Relaxed structures from a DFT study of Ti on Si's site at the Si core of the basal 30° Shockley partial in SiC (P63mc)

They can include metastable forms and reference structures, such as a clean host or a free molecule. Learned potentials proposed many of the starting structures, and made any amorphous part.

The defect in the dipole's cell (C448Si447Ti, charge +1, net moment 1 μB), relaxed in r2SCAN:
896
Lattice="19.1785 -20.1684 -0.681 18.2296 20.1684 0.7312 0 0 12.3107" pbc="T T T"
Si 11.869 0.266 0.046
Si 20.807 -2.201 0.13
C 15.396 -0.329 0.087
C 17.272 -17.956 0.189
Si 20.838 -17.332 0.194
C 20.888 -15.442 0.247
C 20.892 -5.354 0.237
Si 19.1 -4.729 0.226
C 19.045 -2.834 0.156
C 24.387 -2.806 0.16
Si 15.489 -2.218 0.192
Si 26.152 -2.159 0.172
C 15.553 -15.433 0.284
Si 19.116 -14.808 0.258
C 19.141 -12.913 0.289
C 24.502 -12.926 0.311
Si 15.586 -12.286 0.324
Si 20.926 -12.29 0.289
C 15.592 -10.403 0.324
C 20.931 -10.398 0.299
Si 17.369 -9.771 0.3
Si 22.712 -9.765 0.319
C 17.361 -7.879 0.282
C 22.703 -7.863 0.312
Si 15.581 -7.26 0.297
Si 20.915 -7.246 0.279
C 15.561 -5.375 0.27
C 26.264 -5.317 0.337
Si 13.78 -4.755 0.31
Si 24.456 -4.703 0.265
C 13.741 -2.862 0.275
Si 10.25 -2.317 0.336
C 13.806 -12.902 0.364
C 10.257 -10.391 0.427
C 26.287 -10.403 0.38
Si 12.037 -9.773 0.375
Si 28.07 -9.768 0.448
C 12.033 -7.892 0.355
Si 10.253 -7.284 0.417
Si 26.277 -7.223 0.381
C 10.249 -5.413 0.42
C 28.065 -7.851 0.473
Si 8.479 -4.784 0.495
Si 29.905 -4.715 0.517
C 8.487 -2.906 0.534
C 29.986 -2.84 0.513
C 31.68 -5.356 0.593
Si 5.001 -2.221 0.649
Si 8.668 0.248 0.591
C 3.222 -2.844 0.665
Si 31.771 -2.192 0.686
C 5.075 -0.327 0.747
C 31.885 -0.297 0.833
Si 3.328 0.313 0.775
Si 35.425 0.323 0.834
Si 30.151 0.342 0.912
C 3.426 2.203 0.872
Si 7.051 2.788 0.936
C 8.848 2.115 0.988
C 30.205 2.243 1.024
Si 33.745 2.848 0.959
C 7.091 4.686 0.994
Si 5.304 5.338 0.962
Si 7.112 7.86 1.037
Si 28.483 2.972 1.145
Si 10.698 5.297 1.12
Si 32.021 5.379 1.069
C 10.69 7.213 1.121
C 28.49 4.825 1.165
Si 26.71 5.424 1.243
C 26.709 7.297 1.233
Si 12.473 7.854 1.204
Si 28.487 7.907 1.173
C 12.464 9.756 1.214
Si 24.926 10.401 1.228
C 24.93 12.28 1.223
Si 12.476 12.918 1.245
C 24.998 2.253 1.322
C 12.498 4.685 1.257
C 23.182 4.753 1.325
Si 16.077 5.35 1.327
Si 21.402 5.374 1.344
C 16.053 7.247 1.282
C 21.384 7.265 1.31
Si 17.828 7.877 1.304
Si 23.153 7.899 1.285
C 17.819 9.766 1.291
C 23.15 9.777 1.266
Si 14.25 10.389 1.26
Si 19.597 10.4 1.292
C 14.255 12.29 1.28
C 19.605 12.293 1.299
Si 17.83 12.915 1.307
Si 23.16 12.909 1.269
C 17.856 14.805 1.337
C 23.176 14.792 1.3
Si 16.086 15.438 1.336
Si 21.413 15.432 1.336
Si 25.066 0.355 1.446
C 14.341 2.191 1.422
C 19.707 2.216 1.431
Si 12.524 2.787 1.353
Si 17.916 2.838 1.428
Si 23.22 2.868 1.376
C 17.866 4.726 1.359
C 16.138 17.335 1.397
Si 17.929 17.964 1.415
C 23.34 -0.298 1.532
Si 19.806 0.321 1.538
C 18.004 19.86 1.492
C 18.06 -0.321 1.576
Si 14.452 0.299 1.6
C 19.933 -17.958 1.718
Si 18.171 -17.327 1.737
C 16.392 -2.846 1.731
C 21.718 -2.823 1.692
C 27.042 -2.768 1.749
Si 18.146 -2.21 1.685
Si 23.483 -2.187 1.681
C 12.663 -0.351 1.693
C 18.216 -15.439 1.792
Si 16.449 -14.803 1.823
Si 21.794 -14.815 1.795
C 21.819 -12.916 1.826
Si 18.253 -12.289 1.833
Si 23.606 -12.295 1.847
C 18.259 -10.401 1.837
Si 20.038 -9.768 1.835
C 14.694 -7.88 1.845
C 20.029 -7.872 1.821
Si 18.246 -7.253 1.814
C 18.223 -5.364 1.778
C 23.575 -5.336 1.812
Si 16.438 -4.739 1.791
Si 21.774 -4.72 1.771
Si 12.828 -2.233 1.806
C 16.471 -12.912 1.853
Si 12.925 -12.272 1.914
C 12.927 -10.397 1.906
C 23.608 -10.397 1.865
Si 14.702 -9.77 1.865
Si 25.391 -9.763 1.909
C 25.384 -7.851 1.913
Si 12.913 -7.265 1.882
Si 23.593 -7.234 1.855
C 12.894 -5.379 1.866
Si 11.113 -4.757 1.943
Si 27.146 -4.666 1.881
C 11.067 -2.831 1.95
Si 9.364 -9.773 1.975
C 9.363 -7.899 1.961
Si 7.59 -7.275 2.022
Si 28.962 -7.214 2.031
C 7.599 -5.4 2.044
C 28.967 -5.281 2.045
Si 5.84 -4.749 2.104
Si 7.666 -2.258 2.116
Si 32.589 -4.724 2.157
C 5.877 -2.856 2.162
C 32.644 -2.824 2.228
Si 2.352 -2.208 2.214
Ti 29.007 -2.23 2.154
C 7.827 -0.367 2.194
Si 34.445 -2.201 2.264
C 2.421 -0.313 2.292
Si 0.67 0.32 2.314
Si 6.027 0.288 2.276
C 34.528 -0.305 2.363
Si 32.775 0.332 2.399
Si 27.641 0.55 2.366
C 6.126 2.175 2.443
Si 4.346 2.82 2.428
C 29.296 -0.242 2.487
C 32.85 2.221 2.494
C 4.395 4.714 2.485
Si 9.781 2.728 2.618
Si 31.102 2.868 2.564
C 9.792 4.647 2.623
C 31.127 4.753 2.614
Si 8.001 5.309 2.557
C 8.008 7.223 2.582
Si 9.793 7.849 2.65
C 27.62 2.371 2.713
Si 29.373 5.422 2.694
C 29.376 7.295 2.704
C 9.787 9.757 2.676
Si 11.568 10.394 2.743
Si 25.851 2.924 2.828
C 25.828 4.793 2.801
Si 13.395 5.33 2.798
Si 24.052 5.4 2.847
C 13.376 7.232 2.758
C 18.722 7.255 2.85
C 24.044 7.282 2.822
Si 15.155 7.866 2.809
Si 20.493 7.886 2.846
Si 25.817 7.906 2.778
C 15.145 9.759 2.805
C 20.487 9.771 2.829
C 25.816 9.777 2.759
Si 16.927 10.394 2.828
Si 22.262 10.404 2.81
C 11.566 12.307 2.769
C 16.934 12.291 2.841
C 22.269 12.291 2.811
Si 15.156 12.914 2.829
Si 20.497 12.915 2.838
C 11.608 2.137 2.895
C 22.359 2.23 2.935
Si 15.238 2.825 2.95
C 15.192 4.714 2.867
C 20.528 4.736 2.895
Si 18.744 5.362 2.89
C 15.183 14.808 2.86
C 20.519 14.802 2.869
Si 18.753 15.436 2.886
C 18.799 17.33 2.944
C 26.053 -0.245 3.005
C 17.038 2.207 2.976
Si 20.575 2.849 2.955
C 15.404 -0.333 3.131
C 20.704 -0.311 3.099
Si 17.149 0.311 3.089
Si 22.448 0.337 3.053
C 19.046 -2.833 3.238
Si 20.808 -2.2 3.213
C 17.273 -17.955 3.268
Si 20.839 -17.332 3.269
C 20.889 -15.442 3.324
Si 19.116 -14.808 3.335
C 15.562 -5.375 3.344
C 20.892 -5.353 3.318
Si 19.1 -4.729 3.306
Si 24.467 -4.694 3.35
C 13.742 -2.866 3.332
C 24.421 -2.789 3.263
Si 15.49 -2.222 3.257
Si 26.201 -2.127 3.256
Si 11.792 0.256 3.294
C 15.554 -15.432 3.362
C 13.807 -12.902 3.441
C 19.141 -12.913 3.366
C 24.5 -12.923 3.388
Si 15.587 -12.286 3.4
Si 20.926 -12.29 3.366
C 15.592 -10.403 3.398
C 20.931 -10.398 3.377
Si 17.369 -9.771 3.377
Si 22.712 -9.765 3.397
C 12.033 -7.892 3.432
C 17.361 -7.879 3.358
C 22.703 -7.863 3.39
Si 15.581 -7.26 3.374
Si 20.915 -7.245 3.358
C 26.272 -5.306 3.427
Si 13.781 -4.757 3.383
C 10.257 -10.39 3.506
C 26.288 -10.402 3.458
Si 12.037 -9.773 3.451
Si 28.07 -9.768 3.523
C 28.065 -7.85 3.549
Si 10.253 -7.286 3.485
Si 26.279 -7.218 3.463
C 10.248 -5.416 3.491
Si 8.477 -4.79 3.584
Si 29.915 -4.701 3.638
C 8.475 -2.917 3.645
Si 10.229 -2.316 3.596
C 31.684 -5.354 3.672
C 3.223 -2.844 3.736
Si 5.002 -2.221 3.718
C 30.033 -2.827 3.791
Si 31.792 -2.187 3.794
C 5.084 -0.326 3.79
Si 3.331 0.313 3.833
Si 8.595 0.263 3.84
C 31.88 -0.288 3.936
Si 35.43 0.323 3.915
C 3.429 2.203 3.946
Si 30.14 0.378 4.004
Si 7.037 2.803 4.021
Si 33.747 2.85 4.037
Si 5.301 5.343 4.04
C 8.813 2.139 4.084
C 30.22 2.256 4.12
C 7.083 4.696 4.073
Si 32.023 5.38 4.146
Si 7.112 7.86 4.115
C 10.219 -0.506 4.159
Si 28.492 2.939 4.224
C 28.487 4.804 4.249
Si 10.7 5.298 4.194
C 10.691 7.213 4.197
C 12.503 4.689 4.328
Si 26.712 5.419 4.32
C 26.71 7.294 4.311
Si 12.473 7.853 4.281
Si 28.487 7.909 4.252
C 12.465 9.756 4.29
C 23.151 9.777 4.343
Si 14.25 10.389 4.337
Si 24.927 10.401 4.305
C 24.93 12.282 4.299
Si 12.477 12.92 4.323
Si 23.16 12.91 4.345
C 25.002 2.265 4.398
Si 12.537 2.797 4.424
C 17.865 4.726 4.437
C 23.183 4.755 4.402
Si 16.075 5.349 4.405
Si 21.403 5.376 4.421
C 16.052 7.246 4.361
C 21.385 7.265 4.388
Si 17.828 7.876 4.382
Si 23.153 7.899 4.362
C 17.819 9.765 4.369
Si 19.597 10.4 4.37
C 14.256 12.29 4.357
C 19.605 12.292 4.377
Si 17.83 12.915 4.385
C 17.857 14.805 4.416
C 23.176 14.792 4.373
Si 16.088 15.438 4.415
Si 21.413 15.432 4.411
Si 25.114 0.382 4.506
C 14.358 2.192 4.494
C 19.704 2.216 4.509
Si 17.913 2.836 4.506
Si 23.22 2.87 4.451
C 16.141 17.335 4.478
Si 17.93 17.964 4.494
C 23.375 -0.288 4.604
Si 19.795 0.321 4.617
C 18.007 19.86 4.573
C 12.847 -0.366 4.75
C 18.042 -0.319 4.656
Si 14.536 0.298 4.662
C 19.936 -17.959 4.796
Si 18.173 -17.328 4.816
Si 21.778 -4.718 4.849
C 16.381 -2.842 4.81
C 21.727 -2.819 4.771
Si 18.139 -2.208 4.763
Si 23.495 -2.178 4.764
C 18.217 -15.439 4.87
Si 16.45 -14.803 4.901
Si 21.791 -14.811 4.873
C 16.471 -12.911 4.932
C 21.817 -12.914 4.904
Si 18.253 -12.289 4.91
Si 23.606 -12.295 4.926
C 18.258 -10.401 4.915
C 23.609 -10.397 4.943
Si 14.707 -9.776 4.943
Si 20.037 -9.768 4.913
C 14.705 -7.893 4.923
C 20.027 -7.872 4.898
Si 18.243 -7.252 4.891
Si 23.594 -7.234 4.932
C 12.927 -5.418 4.943
C 18.219 -5.363 4.856
C 23.577 -5.335 4.889
Si 16.433 -4.737 4.869
C 27.211 -2.729 4.872
Si 12.873 -2.26 4.88
Si 12.926 -12.272 4.991
C 12.928 -10.396 4.983
Si 25.392 -9.763 4.987
C 9.365 -7.891 5.04
C 25.385 -7.85 4.992
Si 12.93 -7.285 4.96
Si 11.153 -4.837 5.017
Si 27.189 -4.668 4.967
C 11.167 -3.008 5.019
Si 9.366 -9.769 5.053
Si 7.589 -7.277 5.101
Si 28.965 -7.23 5.108
C 7.591 -5.405 5.124
C 28.973 -5.324 5.125
Si 5.83 -4.755 5.183
Si 32.594 -4.722 5.237
C 5.845 -2.869 5.242
Si 7.603 -2.25 5.198
Si 29.049 -2.158 5.227
C 32.67 -2.825 5.319
Si 2.36 -2.208 5.292
C 7.616 -0.357 5.294
Si 34.456 -2.2 5.351
C 2.441 -0.313 5.369
C 34.536 -0.304 5.443
Si 0.68 0.318 5.392
Si 5.93 0.304 5.367
C 29.181 -0.261 5.502
Si 32.788 0.337 5.473
C 6.102 2.189 5.523
Si 4.335 2.832 5.508
C 32.856 2.225 5.576
Si 31.113 2.879 5.644
C 4.389 4.721 5.563
Si 8.003 5.31 5.634
Si 9.8 2.741 5.685
C 9.797 4.654 5.7
C 31.131 4.759 5.695
C 8.008 7.223 5.659
Si 9.793 7.849 5.727
C 27.598 2.361 5.787
Si 29.376 5.424 5.766
C 13.374 7.23 5.837
C 29.377 7.296 5.78
C 9.787 9.757 5.753
C 25.817 9.779 5.836
Si 11.57 10.392 5.82
C 11.57 12.301 5.846
C 10.245 -0.515 5.898
Si 25.831 2.934 5.91
C 15.19 4.714 5.948
C 25.825 4.795 5.881
Si 13.393 5.327 5.879
Si 24.049 5.403 5.925
C 18.722 7.256 5.927
C 24.044 7.284 5.9
Si 15.154 7.866 5.887
Si 20.493 7.886 5.924
Si 25.818 7.907 5.855
C 15.144 9.759 5.883
C 20.487 9.771 5.907
Si 16.927 10.394 5.906
Si 22.263 10.404 5.887
C 16.934 12.291 5.919
C 22.27 12.292 5.888
Si 15.157 12.914 5.907
Si 20.498 12.916 5.916
C 15.186 14.806 5.939
C 20.521 14.803 5.947
Si 27.619 0.552 6.003
C 11.638 2.155 5.955
C 22.36 2.231 6.011
Si 15.234 2.824 6.03
Si 20.574 2.85 6.032
C 20.529 4.737 5.972
Si 18.744 5.362 5.967
Si 18.755 15.437 5.965
C 18.803 17.332 6.023
C 25.994 -0.277 6.092
Si 22.455 0.339 6.122
C 17.035 2.207 6.058
C 15.395 -0.329 6.242
C 20.709 -0.31 6.169
Si 11.869 0.266 6.201
Si 17.143 0.313 6.186
C 17.274 -17.955 6.347
Si 20.838 -17.331 6.349
C 19.048 -2.833 6.313
C 24.439 -2.796 6.334
Si 15.488 -2.218 6.347
Si 20.811 -2.2 6.288
Si 26.222 -2.156 6.349
C 15.555 -15.432 6.441
C 20.888 -15.441 6.402
Si 19.116 -14.807 6.414
C 19.141 -12.913 6.444
Si 20.926 -12.29 6.444
C 17.36 -7.879 6.437
Si 20.915 -7.246 6.435
C 15.56 -5.375 6.425
C 20.892 -5.353 6.394
Si 19.1 -4.729 6.382
Si 24.471 -4.7 6.425
C 13.74 -2.862 6.43
C 13.807 -12.901 6.521
C 24.502 -12.927 6.466
Si 15.587 -12.285 6.48
C 15.592 -10.403 6.479
C 20.931 -10.398 6.455
C 26.287 -10.404 6.535
Si 12.037 -9.772 6.531
Si 17.369 -9.771 6.455
Si 22.712 -9.765 6.475
C 12.033 -7.892 6.511
C 22.703 -7.862 6.467
Si 15.581 -7.26 6.452
Si 26.283 -7.217 6.539
C 26.28 -5.301 6.502
Si 13.78 -4.755 6.465
Si 10.25 -2.317 6.491
C 10.257 -10.391 6.583
Si 28.07 -9.771 6.602
C 28.065 -7.857 6.627
Si 10.253 -7.284 6.572
C 10.249 -5.413 6.576
C 31.674 -5.347 6.748
Si 8.479 -4.784 6.65
Si 29.896 -4.702 6.695
C 8.487 -2.906 6.69
Si 8.668 0.248 6.746
C 3.223 -2.844 6.82
C 29.942 -2.798 6.77
Si 5.001 -2.221 6.804
Si 31.764 -2.194 6.847
C 5.075 -0.327 6.902
Si 3.328 0.313 6.931
C 31.876 -0.295 6.991
Si 35.429 0.324 6.994
C 3.427 2.203 7.027
Si 30.154 0.363 7.059
C 8.848 2.115 7.143
Si 7.051 2.788 7.091
Si 33.749 2.85 7.118
C 7.091 4.686 7.149
Si 5.304 5.338 7.117
C 30.21 2.249 7.183
Si 32.024 5.381 7.227
Si 7.112 7.859 7.192
Si 28.495 2.971 7.304
C 28.488 4.819 7.322
Si 10.698 5.297 7.275
C 10.69 7.213 7.276
Si 28.488 7.908 7.329
C 12.498 4.685 7.412
Si 26.708 5.424 7.4
C 16.053 7.247 7.438
C 26.709 7.297 7.389
Si 12.473 7.853 7.359
Si 23.153 7.899 7.441
C 12.465 9.755 7.369
C 17.819 9.766 7.447
C 23.15 9.776 7.421
Si 14.249 10.39 7.415
Si 19.597 10.4 7.447
Si 24.926 10.401 7.383
C 14.254 12.292 7.435
C 24.93 12.28 7.378
Si 12.474 12.923 7.4
Si 23.16 12.909 7.425
C 24.994 2.258 7.478
Si 12.524 2.787 7.508
Si 23.213 2.871 7.531
C 17.866 4.727 7.514
C 23.182 4.755 7.48
Si 16.076 5.351 7.482
Si 21.401 5.376 7.499
C 21.384 7.265 7.465
Si 17.828 7.877 7.459
C 19.605 12.293 7.454
Si 17.83 12.915 7.463
C 17.857 14.805 7.494
C 23.176 14.792 7.455
Si 16.088 15.438 7.494
Si 21.413 15.431 7.491
Si 25.069 0.368 7.609
C 14.341 2.191 7.577
C 19.705 2.217 7.585
Si 17.915 2.839 7.583
C 16.146 17.334 7.561
Si 17.933 17.964 7.574
C 18.058 -0.321 7.73
C 23.351 -0.297 7.687
Si 19.803 0.322 7.691
C 18.007 19.86 7.651
C 21.729 -2.822 7.846
Si 18.144 -2.21 7.839
Si 23.498 -2.186 7.84
C 12.663 -0.351 7.849
Si 14.451 0.299 7.755
C 19.934 -17.958 7.875
Si 18.172 -17.326 7.894
C 18.217 -15.438 7.948
C 18.222 -5.365 7.932
Si 16.438 -4.739 7.946
Si 21.777 -4.72 7.925
C 16.39 -2.846 7.885
Si 16.451 -14.802 7.979
Si 21.794 -14.815 7.951
C 16.472 -12.911 8.009
C 21.819 -12.916 7.981
Si 18.253 -12.289 7.988
Si 23.606 -12.295 8.003
C 18.259 -10.401 7.993
C 23.609 -10.397 8.02
Si 14.702 -9.77 8.021
Si 20.037 -9.768 7.99
C 14.693 -7.88 8
C 20.028 -7.872 7.975
Si 12.913 -7.265 8.037
Si 18.245 -7.253 7.969
Si 23.594 -7.234 8.009
C 12.893 -5.379 8.021
C 23.578 -5.335 7.965
C 27.2 -2.73 7.963
Si 12.827 -2.233 7.962
Si 12.925 -12.272 8.069
C 12.927 -10.397 8.061
Si 9.364 -9.773 8.13
Si 25.392 -9.764 8.064
C 9.363 -7.899 8.117
C 25.385 -7.85 8.067
Si 11.113 -4.757 8.098
Si 27.187 -4.668 8.05
C 11.067 -2.831 8.105
Si 7.59 -7.275 8.177
Si 28.965 -7.229 8.184
C 7.599 -5.4 8.2
C 28.973 -5.32 8.199
Si 5.84 -4.749 8.26
Si 32.585 -4.722 8.313
C 5.878 -2.856 8.318
Si 7.667 -2.258 8.271
Si 29.037 -2.174 8.287
C 7.828 -0.367 8.349
C 32.636 -2.823 8.385
Si 2.354 -2.208 8.371
Si 34.44 -2.201 8.422
C 2.423 -0.313 8.448
Si 6.027 0.288 8.431
C 34.521 -0.305 8.519
Si 0.672 0.32 8.471
C 29.227 -0.284 8.572
Si 32.767 0.333 8.555
Si 27.608 0.55 8.649
C 6.127 2.175 8.598
Si 4.346 2.82 8.583
C 4.395 4.713 8.64
C 32.848 2.221 8.651
Si 31.103 2.869 8.725
Si 8.002 5.309 8.712
C 8.008 7.221 8.737
Si 9.781 2.728 8.773
C 9.792 4.646 8.779
C 31.127 4.752 8.771
Si 9.793 7.848 8.805
C 9.787 9.755 8.831
C 27.607 2.359 8.859
Si 29.373 5.42 8.852
C 13.376 7.232 8.914
C 29.376 7.294 8.859
Si 25.817 7.906 8.934
C 25.816 9.777 8.914
Si 11.57 10.391 8.898
C 11.569 12.302 8.924
Si 25.834 2.928 8.99
C 15.191 4.714 9.022
C 25.826 4.793 8.958
Si 13.395 5.33 8.953
Si 18.743 5.362 9.046
Si 24.049 5.402 9.003
C 18.721 7.256 9.005
C 24.043 7.283 8.978
Si 15.154 7.867 8.965
Si 20.493 7.886 9.002
C 15.144 9.76 8.96
C 20.487 9.771 8.985
Si 16.926 10.395 8.983
Si 22.262 10.404 8.965
C 16.933 12.292 8.996
C 22.269 12.291 8.966
Si 15.154 12.915 8.984
Si 20.497 12.915 8.994
C 15.18 14.809 9.016
C 20.52 14.801 9.025
Si 18.754 15.436 9.042
C 11.608 2.136 9.051
C 17.038 2.207 9.131
C 22.354 2.231 9.089
Si 15.238 2.825 9.105
Si 20.572 2.85 9.11
C 20.527 4.737 9.05
C 18.803 17.33 9.101
C 20.698 -0.311 9.247
C 26.043 -0.256 9.17
Si 17.148 0.312 9.244
Si 22.44 0.337 9.205
C 15.403 -0.333 9.286
C 17.272 -17.955 9.423
Si 20.84 -17.332 9.425
C 19.044 -2.834 9.39
C 24.438 -2.791 9.411
Si 15.489 -2.222 9.412
Si 20.804 -2.201 9.363
Si 26.224 -2.143 9.434
Si 11.792 0.256 9.45
C 15.554 -15.433 9.517
C 20.889 -15.442 9.48
Si 19.116 -14.808 9.491
C 19.141 -12.913 9.522
C 24.499 -12.924 9.544
Si 20.926 -12.29 9.522
C 20.931 -10.399 9.532
Si 17.369 -9.771 9.532
C 17.36 -7.879 9.513
C 22.702 -7.865 9.543
Si 15.581 -7.26 9.529
Si 20.914 -7.247 9.512
C 15.561 -5.376 9.499
C 20.891 -5.355 9.47
Si 13.781 -4.757 9.538
Si 19.099 -4.73 9.459
Si 24.471 -4.698 9.503
C 13.741 -2.866 9.487
C 13.807 -12.902 9.597
Si 15.587 -12.286 9.555
C 15.592 -10.403 9.554
C 26.287 -10.405 9.612
Si 12.037 -9.772 9.607
Si 22.712 -9.766 9.552
C 12.033 -7.892 9.588
Si 10.253 -7.285 9.64
Si 26.281 -7.22 9.616
C 10.248 -5.416 9.646
C 26.276 -5.305 9.579
C 10.257 -10.39 9.66
Si 28.07 -9.772 9.679
C 28.064 -7.858 9.703
Si 8.477 -4.79 9.739
C 31.671 -5.347 9.827
Si 29.891 -4.702 9.771
C 8.475 -2.917 9.8
C 29.926 -2.796 9.829
Si 10.229 -2.316 9.752
C 3.224 -2.844 9.892
Si 5.003 -2.221 9.874
Si 31.748 -2.191 9.926
C 5.085 -0.326 9.946
Si 3.332 0.313 9.988
Si 8.595 0.263 9.995
C 31.846 -0.292 10.077
Si 35.428 0.323 10.068
C 3.43 2.203 10.102
Si 30.099 0.363 10.162
C 8.813 2.139 10.239
Si 7.037 2.803 10.177
Si 33.746 2.85 10.194
C 7.083 4.696 10.228
Si 5.301 5.343 10.196
C 10.219 -0.506 10.314
C 30.201 2.244 10.263
Si 10.7 5.297 10.35
Si 32.023 5.379 10.303
Si 7.111 7.858 10.27
Si 28.476 2.934 10.395
C 28.483 4.8 10.4
C 10.691 7.213 10.353
Si 12.473 7.852 10.436
Si 28.487 7.909 10.406
C 12.465 9.754 10.446
C 12.504 4.689 10.484
Si 26.709 5.42 10.479
C 16.052 7.246 10.516
C 21.384 7.266 10.543
C 26.709 7.295 10.466
Si 17.827 7.877 10.537
Si 23.153 7.899 10.518
C 17.819 9.766 10.525
C 23.15 9.777 10.499
Si 14.249 10.39 10.493
Si 19.597 10.4 10.525
Si 24.927 10.402 10.46
C 14.253 12.293 10.513
C 19.605 12.293 10.532
C 24.93 12.282 10.455
Si 12.472 12.923 10.478
Si 17.83 12.915 10.54
Si 23.16 12.91 10.5
C 23.176 14.792 10.528
C 14.358 2.192 10.649
C 24.993 2.261 10.552
Si 12.537 2.797 10.58
Si 23.216 2.87 10.607
C 17.864 4.726 10.592
C 23.181 4.755 10.557
Si 16.075 5.349 10.56
Si 21.401 5.376 10.577
C 17.856 14.805 10.571
Si 16.086 15.438 10.57
Si 21.413 15.432 10.567
C 16.14 17.334 10.63
Si 17.93 17.964 10.648
C 23.353 -0.291 10.746
Si 25.091 0.372 10.676
C 19.703 2.216 10.664
Si 17.913 2.836 10.661
C 18.005 19.86 10.728
C 18.04 -0.32 10.81
Si 14.537 0.298 10.817
Si 19.793 0.32 10.77
C 21.716 -2.822 10.916
Si 18.138 -2.209 10.917
Si 23.479 -2.181 10.906
C 12.848 -0.366 10.905
C 19.936 -17.959 10.951
Si 18.172 -17.328 10.97
C 18.217 -15.439 11.025
Si 21.791 -14.811 11.029
Si 18.244 -7.253 11.046
C 18.219 -5.364 11.01
C 23.573 -5.341 11.037
Si 16.433 -4.737 11.024
Si 21.774 -4.72 11
C 16.38 -2.842 10.964
C 27.18 -2.739 11.04
Si 12.873 -2.26 11.036
Si 16.45 -14.803 11.056
C 16.471 -12.911 11.087
C 21.817 -12.914 11.059
Si 12.925 -12.272 11.146
Si 18.253 -12.289 11.066
Si 23.606 -12.296 11.081
C 12.928 -10.396 11.139
C 18.258 -10.401 11.07
C 23.608 -10.398 11.098
Si 14.707 -9.776 11.099
Si 20.037 -9.769 11.068
Si 25.391 -9.765 11.141
C 14.705 -7.893 11.078
C 20.027 -7.872 11.053
C 25.383 -7.854 11.143
Si 12.93 -7.285 11.115
Si 23.592 -7.237 11.084
C 12.927 -5.418 11.098
Si 27.179 -4.67 11.126
Si 9.366 -9.769 11.208
C 9.365 -7.891 11.195
Si 11.153 -4.837 11.172
C 11.167 -3.008 11.175
Si 7.589 -7.277 11.256
Si 28.963 -7.232 11.259
C 7.591 -5.405 11.28
C 28.967 -5.327 11.272
Si 5.83 -4.755 11.338
Si 32.588 -4.724 11.388
C 5.845 -2.869 11.397
Si 7.603 -2.25 11.353
Si 2.359 -2.208 11.447
Si 29.009 -2.158 11.358
C 7.616 -0.357 11.45
C 32.648 -2.825 11.451
Si 34.444 -2.2 11.493
C 2.44 -0.313 11.523
Si 0.679 0.319 11.546
Si 5.931 0.304 11.522
C 34.526 -0.305 11.59
Si 32.775 0.334 11.622
C 29.154 -0.268 11.665
C 6.102 2.189 11.679
C 32.849 2.222 11.725
Si 4.335 2.832 11.663
C 4.389 4.721 11.719
Si 9.8 2.741 11.841
Si 31.101 2.868 11.797
C 31.127 4.753 11.846
Si 8.003 5.31 11.789
C 8.008 7.222 11.815
C 27.588 2.366 11.937
C 9.797 4.654 11.856
Si 29.373 5.422 11.921
C 29.377 7.295 11.933
Si 9.793 7.848 11.883
C 9.787 9.757 11.909
C 25.821 4.797 12.036
Si 13.393 5.326 12.035
C 13.374 7.23 11.993
Si 15.154 7.865 12.042
Si 25.817 7.907 12.011
C 15.144 9.759 12.038
C 25.817 9.779 11.992
Si 11.57 10.391 11.975
Si 22.263 10.404 12.043
C 11.569 12.301 12.002
C 22.27 12.292 12.043
C 10.245 -0.515 12.054
C 11.639 2.155 12.11
Si 25.833 2.932 12.062
C 15.19 4.714 12.103
C 20.528 4.736 12.127
Si 18.744 5.362 12.123
Si 24.049 5.403 12.081
C 18.722 7.256 12.082
C 24.042 7.285 12.055
Si 20.493 7.886 12.079
C 20.487 9.771 12.062
Si 16.926 10.394 12.061
C 16.933 12.291 12.074
Si 15.155 12.914 12.062
Si 20.498 12.916 12.071
C 15.182 14.807 12.092
C 20.521 14.803 12.102
Si 18.754 15.437 12.119
C 25.941 -0.289 12.213
C 17.036 2.207 12.213
C 22.359 2.23 12.167
Si 15.235 2.824 12.186
Si 20.575 2.849 12.187
C 18.803 17.332 12.177
C 20.704 -0.312 12.323
Si 17.145 0.312 12.342
Si 22.449 0.336 12.275
Si 27.585 0.548 12.301
